Relaxed structures: amorphous Ge28As25Se47

A learned potential made each cell by melting and quenching, and DFT then relaxed it at 0 K.

A cell of the glass, with its volume free (As24Ge27Se45), relaxed in r2SCAN+rVV10:
96
Lattice="13.9289 0 0 0 13.9289 0 0 0 13.9289" pbc="T T T"
As 13.136 0.619 0.001
As 11.123 13.047 0.014
As 3.754 3.046 0.298
Ge 3.098 6.184 0.277
As 0.884 12.83 0.633
Se 2.004 4.349 1.334
Se 2.541 0.437 1.459
Se 0.245 9.633 1.616
As 11.741 9.692 1.755
Se 3.588 7.754 1.915
Se 8.248 9.384 1.898
Ge 6.193 12.342 2.327
As 11.747 7.318 2.496
As 0.373 7.36 2.514
Ge 5.919 6.89 2.573
Se 9.877 3.586 2.895
As 8.476 11.549 2.938
Se 4.26 11.171 2.955
Se 6.065 0.662 3.097
Se 13.135 2.393 3.35
Se 5.902 4.428 3.434
Ge 1.89 0.212 3.748
Se 13.889 12.716 3.669
Ge 8.101 4.521 4.222
As 1.436 2.567 4.367
Se 8.841 6.753 4.351
Ge 11.496 3.484 4.629
Se 5.337 8.288 4.606
Ge 3.586 12.64 4.722
As 0.422 8.464 4.772
As 11.897 7.97 4.891
Se 7.963 10.533 5.088
As 5.595 0.037 5.423
Se 2.747 5.378 5.411
Se 9.332 13.923 5.407
As 12.442 5.66 5.585
Se 4.417 2.16 5.671
As 12.139 10.938 5.773
As 2.229 11.001 5.949
As 13.025 13.26 5.886
Ge 7.383 7.858 6.034
Ge 0.804 6.453 6.166
Ge 9.802 11.676 6.164
Se 8.079 3.284 6.308
Ge 3.983 7.286 6.513
Se 0.794 2.407 6.71
Ge 10.382 3.245 6.875
Se 6.017 5.786 6.927
As 1.154 12.847 7.182
Ge 3.02 2.112 7.623
Ge 11.19 5.452 7.7
Se 3.764 10.6 7.714
Ge 9.055 0.186 7.769
Se 9.887 7.382 7.785
Se 12.738 9.976 7.867
As 11.039 1.428 8.395
Se 7.041 1.13 8.549
Se 9.313 11.852 8.492
Se 0.792 6.9 8.555
As 0.148 11.664 9.031
Se 3.76 3.852 9.056
Ge 6.372 6.547 9.13
Se 7.04 8.943 9.067
Se 3.188 0.335 9.226
Ge 12.933 5.546 9.452
Ge 2.154 9.903 9.456
Se 13.911 3.408 9.675
Se 4.258 6.977 10.162
Ge 9.198 7.696 10.247
As 10.07 2.67 10.302
Se 7.936 5.524 10.491
Ge 3.915 2.1 10.688
As 7.04 13.924 10.695
Ge 5.483 8.861 10.899
Se 4.309 10.901 10.962
Ge 12.325 2.564 11.235
As 11.273 12.82 11.445
As 13.306 0.342 11.494
Ge 9.419 0.591 11.482
Se 6.046 1.896 11.822
Se 12.937 9.378 11.89
Ge 12.381 5.958 11.959
Se 2.305 2.589 12.338
Se 1.983 7.152 12.258
Se 9.326 10.551 12.258
Se 2.021 12.421 12.515
Se 10.297 6.794 12.922
Se 6.291 8.211 13.034
Se 12.471 3.914 13.179
As 13.779 7.506 13.235
Ge 11.017 9.095 13.291
Se 4.978 5.011 13.372
Ge 3.587 10.751 13.39
Ge 7.495 10.132 13.711
Se 6.153 12.155 13.809
Se 9.409 0.846 13.864

A cell of the glass, with its volume free (As24Ge27Se46), relaxed in r2SCAN+rVV10:
97
Lattice="13.9215 0 0 0 13.9215 0 0 0 13.9215" pbc="T T T"
Se 12.905 6.819 0.104
Se 4.244 6.084 0.171
As 10.729 13.283 0.359
Ge 7.583 13.745 0.837
Ge 5.705 7.88 0.876
Se 12.875 11.116 1.007
Se 0.848 2.73 1.073
Se 3.795 9.348 1.454
Se 6.271 1.717 1.611
Se 7.943 5.032 1.56
Se 9.703 9.064 1.57
Ge 4.744 11.478 1.738
Se 2.894 12.969 1.688
Ge 10.694 4.705 2.054
Se 9.218 12.778 2.244
Ge 3.814 4.583 2.417
Ge 13.58 4.24 2.614
Ge 7.867 3.097 2.885
Ge 7.098 7.107 2.979
Ge 11.401 10.183 2.975
Se 10.097 2.493 3.142
Se 1.588 5.705 3.109
Se 3.109 2.137 3.536
As 12.415 7.817 3.586
Se 13.617 13.35 3.601
Se 5.948 11.746 3.802
Ge 1.86 12.317 3.761
Se 5.039 6.166 3.93
Ge 5.226 0.921 4.053
Se 10.453 6.488 4.102
As 1.665 9.855 4.122
As 5.613 9.385 4.389
Se 6.652 3.133 5.037
Se 13.686 3.118 5.022
As 9.802 9.749 5.319
As 3.259 13.32 5.537
Ge 13.585 0.72 5.599
Ge 2.093 2.693 5.612
Ge 2.164 6.444 5.62
As 3.502 9.387 5.759
Ge 12.878 8.186 5.941
Se 10.119 12.03 5.906
Se 0.188 10.255 6.013
Ge 7.484 9.273 6.075
As 8.159 1.749 6.396
Ge 9.862 6.593 6.477
Se 7.494 6.937 6.505
Se 6.671 13.735 6.603
Se 3.142 4.395 6.732
Se 0.009 6.304 6.896
As 1.75 0.647 6.962
As 4.044 11.489 6.968
Se 11.771 0.74 7.073
Se 10.308 4.341 7.105
As 10.884 8.635 7.325
Ge 8.397 12.343 7.517
Se 6.179 4.568 8.205
Se 7.546 10.285 8.247
Se 2.323 11.331 8.646
As 7.359 2.509 8.652
As 3.057 7.036 8.761
Ge 13.25 13.581 8.83
Se 4.949 8.487 8.865
As 9.43 3.771 9.309
Se 12.07 11.385 9.256
Se 4.25 0.958 9.472
Se 0.87 2.794 9.488
Se 8.715 13.61 9.495
As 7.779 5.626 9.695
Ge 3.909 10.278 10.058
Se 12.327 5.476 10.285
As 1.289 8.011 10.294
As 3.698 5.292 10.419
Se 5.748 11.687 10.537
Se 11.784 0.91 10.618
Ge 10.643 12.66 10.581
Ge 2.381 1.515 10.793
Ge 0.306 4.372 11.183
As 5.458 1.215 11.564
Se 1.283 13.498 11.668
Se 7.172 4.588 11.803
Se 2.631 9.349 11.811
As 1.857 6.129 11.873
Ge 5.399 6.225 12.001
As 4.637 12.854 12.315
Se 9.592 7.048 12.433
Ge 11.494 5.679 12.48
Se 6.347 8.368 12.46
As 13.182 0.458 12.57
Se 3.622 2.448 12.626
As 12.293 10.329 12.746
As 10.097 11.504 12.669
Se 8.961 0.804 13.133
Ge 13.446 2.888 13.061
Se 11.117 3.474 13.384
Ge 11.093 8.435 13.726
As 6.309 11.892 13.838

A cell of the glass, with its volume free (As26Ge29Se48), relaxed in r2SCAN+rVV10:
103
Lattice="14.344 0 0 0 14.344 0 0 0 14.344" pbc="T T T"
Se 10.246 7.545 0.016
Ge 2.799 12.123 0.289
Ge 5.611 7.462 0.595
Ge 2.246 8.137 0.623
Se 6.982 5.228 0.82
Se 3.477 6.146 0.828
As 12.729 4.623 0.912
As 10.414 3.742 0.996
Ge 13.396 2.172 1.052
Se 5.041 11.493 1.224
Ge 9.246 5.875 1.356
Se 9 10.625 1.785
Se 1.145 1.36 1.905
Se 5.164 2.13 2.029
As 12.375 13.074 1.99
Ge 10.344 8.674 2.112
Se 1.283 11.292 2.087
Se 8.576 14.181 2.261
As 2.133 9.207 2.832
As 12.113 0.998 2.902
Se 6.065 8.255 2.944
Se 12.495 9.22 2.9
Ge 10.181 12.394 2.855
Ge 6.773 3.774 2.989
Ge 4.448 9.984 2.976
As 1.603 3.248 3.338
As 12.823 4.939 3.386
As 9.758 1.537 3.47
Se 0.471 6.287 3.491
Se 9.345 6.98 3.47
Ge 4.406 13.408 3.483
Ge 3.861 2.45 3.975
Se 4.717 4.885 4.061
As 12.834 7.291 4.341
Ge 6.846 13.517 4.342
Se 4.437 11.363 4.955
Ge 13.22 1.21 5.199
As 7.886 11.346 5.152
As 10.225 12.189 5.254
Se 4.065 0.735 5.538
As 0.274 3.216 5.498
Ge 9.795 0.268 5.553
Se 0.084 13.552 5.6
Se 7.532 0.825 5.997
Se 8.077 5.072 5.992
Ge 5.792 5.771 6.013
Se 0.442 9.406 6.052
Se 5.668 8.13 6.165
Se 9.626 8.778 6.307
Se 11.411 1.565 6.741
As 1.901 2.353 7.129
As 2.118 8.088 7.197
Ge 8.884 6.814 7.421
Se 7.517 11.593 7.521
As 1.272 14.269 7.545
As 12.977 8.819 7.586
Se 4.645 5.165 7.975
As 9.276 10.128 8.323
As 11.105 11.886 8.253
Se 13.929 5.114 8.383
Se 10.876 5.995 8.412
Ge 5.444 7.398 8.443
Ge 0.305 7.376 8.721
Se 2.632 9.844 8.819
Se 8.575 3.021 9.003
Se 13.813 0.071 9.145
As 1.569 3.944 9.083
As 13.12 10.706 9.178
Se 7.63 7.33 9.344
Se 6.698 0.196 9.939
Se 3.175 0.758 10.061
Ge 9.899 4.648 10.079
Ge 4.125 8.528 10.161
Se 10.274 12.768 10.318
Se 11.974 9.216 10.681
Se 4.553 11.932 10.764
Ge 0.927 0.83 10.864
Ge 7.403 2.217 10.895
Ge 0.966 7.657 11.078
As 0.489 3.188 11.213
Se 3.116 6.63 11.188
Se 5.601 3.702 11.37
Se 11.627 3.665 11.369
Ge 10.541 10.84 11.691
Se 8.745 9.375 11.819
Ge 3.976 2.077 11.899
Se 8.648 5.527 11.925
Ge 5.965 13.425 11.911
Ge 5.05 9.949 11.988
As 0.773 9.812 12.239
Se 13.966 6.402 12.591
Se 2.262 3.466 12.785
Se 8.606 1.705 12.893
Ge 9.843 3.722 12.951
Se 0.54 14.024 12.954
As 12.877 0.937 13.253
Se 7.652 12.551 13.27
As 2.961 9.91 13.382
Se 4.857 0.53 13.452
Se 12.014 11.459 13.508
Ge 7.133 10.109 13.593
As 14.235 8.297 14.074
As 11.245 13.611 14.195

A cell of the glass, with its volume free (As24Ge27Se46), relaxed in r2SCAN+rVV10:
97
Lattice="13.9369 0 0 0 13.9369 0 0 0 13.9369" pbc="T T T"
Ge 10.168 4.279 0.176
Se 8.483 5.961 0.175
As 13.087 6.651 0.685
As 13.491 3.149 0.955
Se 9.002 2.427 1.197
Ge 10.975 11.714 1.564
Ge 3.065 3.197 1.744
Ge 13.41 9.012 1.745
Ge 4.951 13.638 1.734
As 1.222 4.769 1.814
As 11.888 4.827 1.833
Se 8.757 12.49 1.861
Ge 4.182 11.208 2.146
Se 5.151 4.255 2.164
Se 12.396 13.53 2.229
Se 2.793 0.788 2.526
Se 11.115 9.661 2.663
Se 7.087 7.271 2.997
Ge 8.407 10.364 3.079
Se 2.018 11.426 3.14
Se 6.306 0.651 3.446
Se 3.403 7.74 3.423
Ge 13.87 4.821 4.022
Se 5.749 10.798 3.992
Se 13.88 8.21 4.135
Se 10.586 6.767 4.197
Se 13.076 2.451 4.299
Ge 5.472 8.396 4.309
As 10.687 2.819 4.368
Ge 1.944 9.372 4.408
Ge 4.212 1.148 4.482
Ge 8.351 6.631 4.917
As 10.576 0.403 5.031
Se 4.078 3.473 5.037
Se 9.893 10.795 5.236
Se 7.435 4.475 5.332
Ge 1.782 4.057 5.593
As 11.874 5.953 6.095
Se 4.002 13.69 6.336
As 10.855 3.772 6.619
Se 5.577 7.866 6.616
Se 2.691 9.76 6.649
Se 0.575 0.102 6.726
Se 8.801 0.397 6.711
Se 12.878 10.51 6.726
As 7.953 8.215 6.762
Ge 12.149 0.386 6.967
Ge 9.149 12.005 7.059
Ge 1.068 2.356 7.245
Se 2.273 5.798 7.166
Ge 5.172 1.71 7.415
As 8.546 4.048 7.394
As 11.664 12.126 8.026
Se 11.11 7.06 8.092
Ge 8.824 6.399 8.193
Ge 0.851 10.208 8.152
Se 7.614 11.358 8.744
As 11.524 1.967 8.8
Se 2.964 2.181 8.783
Se 13.462 3.41 8.785
Ge 3.205 4.578 8.965
Se 5.624 4.626 9.143
Se 6.105 0.575 9.406
As 1.371 12.266 9.488
Se 0.503 8.311 9.603
Se 4.462 8.462 9.896
Se 10.477 9.613 10.206
As 12.914 12.165 10.225
As 9.438 11.811 10.333
Se 8.161 6.326 10.47
Ge 12.528 0.667 10.67
As 5.782 2.519 10.696
Se 2.511 5.399 11.006
Ge 2.399 8.89 10.968
Ge 4.894 6.318 11.208
As 0.599 1.841 11.449
Ge 8.792 8.44 11.412
Se 8.057 2.584 11.47
As 6.822 9.992 11.619
As 1.656 11.093 11.68
As 11.351 4.468 11.922
As 11.882 6.847 12.445
Se 3.862 11.761 12.42
Se 8.302 11.76 12.381
As 13.704 3.978 12.544
Se 11.059 0.846 12.56
Se 0.964 0.275 13.273
Se 2.546 8.124 13.312
Se 11.985 11.319 13.343
Se 3.468 2.828 13.356
As 9.882 7.837 13.538
Se 6.018 0.155 13.618
Ge 7.127 2.345 13.675
As 5.43 4.177 13.695
Se 6.347 9.066 13.788
Ge 12.68 13.563 13.82
Ge 4.106 9.888 13.907

A cell of the glass, with its volume free (As26Ge29Se48), relaxed in r2SCAN+rVV10:
103
Lattice="14.3212 0 0 0 14.3212 0 0 0 14.3212" pbc="T T T"
Ge 9.194 1.195 0.308
Se 10.207 3.246 0.786
As 2.336 3.718 0.797
Se 5.092 8.629 0.83
Se 1.733 14 1.216
Ge 14.212 6.918 1.735
Se 10.065 7.231 1.682
Se 4.897 12.236 1.738
As 5.337 1.203 1.767
Se 2.235 7.078 1.767
Ge 7.977 4.444 1.883
Ge 5.224 5.117 1.874
Ge 2.916 1.648 2.007
Se 8.511 14.004 1.992
Se 13.482 9.071 2.48
Ge 5.738 10.155 2.509
As 2.8 5.003 2.879
Se 13.365 5.046 2.925
As 1.828 12.325 2.979
Se 6.08 3.042 3.194
Se 7.943 10.411 3.154
Ge 11.176 5.997 3.455
As 13.736 12.615 3.539
As 5.438 13.76 3.544
Se 11.492 1.725 3.709
Ge 9.648 0.267 4.007
Se 9.149 4.859 4.039
Se 4.438 9.089 4.25
Se 2.356 1.862 4.3
As 6.111 7.09 4.389
As 0.674 9.143 4.384
Ge 3.119 13.925 4.502
Ge 8.084 8.624 4.847
Se 10.438 12.632 4.939
Ge 10.657 9.285 5.072
As 13.323 10.797 5.19
Se 7.966 1.274 5.417
As 0.103 13.878 5.517
Ge 12.512 1.011 5.748
As 11.446 6.949 5.675
Ge 13.802 7.466 5.743
Ge 4.79 11.037 5.788
Ge 6.872 5.366 6.016
Se 1.058 5.751 6.304
Se 13.659 3.005 6.376
As 7.022 10.065 6.653
Se 3.392 13.829 6.932
As 5.445 3.407 7.077
Se 3.06 9.932 7.218
As 8.769 11.764 7.182
As 13.895 12.14 7.219
Ge 9.298 1.466 7.352
Se 10.089 3.769 7.535
Se 8.371 6.615 7.503
Se 10.468 10.083 7.485
As 11.188 14.243 7.502
Ge 2.007 11.994 7.585
Se 13.772 8.351 7.981
Se 3.557 4.447 8.118
Ge 12.353 3.236 8.299
Se 4.946 7.49 8.523
Ge 7.134 8.388 8.462
As 0.722 6.388 8.6
Se 7.984 1.001 9.237
Ge 6.53 2.881 9.254
Se 12.183 1.126 9.377
As 13.063 5.106 9.729
Ge 8.465 11.357 9.746
Se 1.199 1.715 9.779
Ge 9.717 4.985 9.895
Ge 3.124 3.136 10.021
Se 2.589 12.344 10.054
As 3.658 8.616 10.236
As 4.585 10.955 10.248
As 10.37 8.088 10.411
Se 10.789 12.001 10.527
Se 4.903 1.755 10.612
Se 7.255 4.723 10.611
As 8.105 9.081 10.631
Se 14.005 9.646 10.845
Ge 0.159 3.573 11.035
Se 10.419 3.176 11.421
Ge 11.73 9.94 11.494
Se 7.413 12.777 11.502
Se 2.224 4.681 11.587
Ge 0.969 11.426 11.752
Se 4.886 7.693 12.091
Se 13.965 13.282 12.171
Ge 1.292 0.832 12.4
Se 9.867 6.996 12.523
Ge 9.532 12.612 12.553
As 4.466 11.455 12.69
Se 13.667 2.356 12.859
As 8.685 3.874 12.868
As 6.03 9.534 13.144
Se 10.833 0.091 13.274
Se 7.372 1.835 13.272
Se 2.404 10.322 13.264
Se 13.502 6.78 13.783
As 11.742 10.271 13.936
Se 9.392 10.738 13.987
Se 4.512 3.905 14.122
Ge 11.41 7.808 14.139

A cell of the glass, with its volume free (As24Ge27Se46), relaxed in r2SCAN+rVV10:
97
Lattice="14.0299 0 0 0 14.0299 0 0 0 14.0299" pbc="T T T"
As 10.367 6.586 0.297
As 6.857 8.914 0.273
As 11.528 0.213 0.391
As 2.068 11.152 0.431
Se 3.905 1.971 0.526
Se 3.542 7.349 0.517
As 11.668 2.699 0.725
Se 9.262 13.71 0.978
Ge 1.535 2.257 1.111
Se 13.77 8.224 1.11
Se 5.292 12.495 1.189
As 9.378 3.014 1.498
Se 0.839 4.425 1.638
As 10.442 8.691 1.589
As 9.502 5.348 2.274
As 8.095 8.585 2.347
As 0.984 9.951 2.29
Ge 4.661 0.487 2.391
Se 0.804 0.559 2.619
Ge 2.893 8.452 2.565
As 10.864 13.966 2.734
Se 6.647 1.757 2.802
As 3.512 5.04 2.774
Se 11.752 11.726 3.122
Se 8.207 10.827 3.17
Ge 5.897 11.305 3.163
As 11.68 4.792 3.363
Se 5.829 5.51 3.623
Se 4.789 9.293 3.835
Ge 2.749 0.625 4.06
Se 2.255 6.719 4.05
Ge 5.568 3.272 4.326
As 12.351 7.026 4.277
As 3.155 3.193 4.45
As 2.307 12.13 4.693
Se 6.002 12.998 4.863
Se 10.137 7.772 4.953
Ge 11.686 12.17 5.441
Se 10.686 4.061 5.523
Ge 8.54 5.472 5.476
As 13.078 0.129 5.761
Se 9.513 13.002 5.954
Se 6.894 2.847 6.239
Ge 4.253 12.133 6.194
Ge 12.451 5.646 6.339
As 2.186 1.095 6.61
Se 12.643 10.325 6.644
As 1.01 12.93 6.625
Se 4.477 5.971 6.728
Se 0.165 4.219 6.822
Ge 10.894 8.753 7.017
Se 5.461 10.418 7.302
Ge 6.266 4.71 7.639
Se 4.12 0.097 7.665
Se 8.836 9.612 7.686
Ge 10.048 0.146 7.944
Se 8.349 5.793 7.905
Se 1.797 9.05 7.885
Se 12.501 0.311 8.124
Se 11.896 6.98 8.247
Se 9.301 2.303 8.349
Ge 12.928 3.05 8.784
Ge 3.882 9.494 8.804
As 3.622 5.854 9.017
Se 1.252 2.451 9.449
Ge 2.478 13.593 9.637
Se 5.237 4.178 9.7
Se 8.814 12.983 9.661
Ge 9.398 10.669 9.756
Ge 1.041 10.383 9.904
Se 4.9 7.723 9.985
Se 11.687 10.349 10.325
Se 3.432 11.23 10.437
Ge 9.169 1.552 10.832
Se 8.353 7.478 11.047
Se 4.006 0.818 11.098
As 7.539 9.748 11.067
Se 11.775 1.136 11.153
Ge 1.052 3.315 11.617
Se 1.337 8.388 11.597
Se 9.499 4.121 11.658
Se 13.173 4.808 11.677
As 11.363 8.694 12.087
Se 2.947 4.457 12.334
Ge 11.583 3.143 12.353
Se 6.923 1.495 12.757
Ge 3.326 9.375 12.91
Ge 13.603 9.26 12.986
Ge 2.96 0.031 13.081
Se 0.525 1.428 13.108
Se 0.055 11.565 13.246
As 8.122 10.718 13.253
Ge 8.083 6.997 13.382
Ge 8.007 3.356 13.49
Ge 1.423 6.005 13.682
Se 6.553 5.22 13.761
As 10.52 10.336 13.759
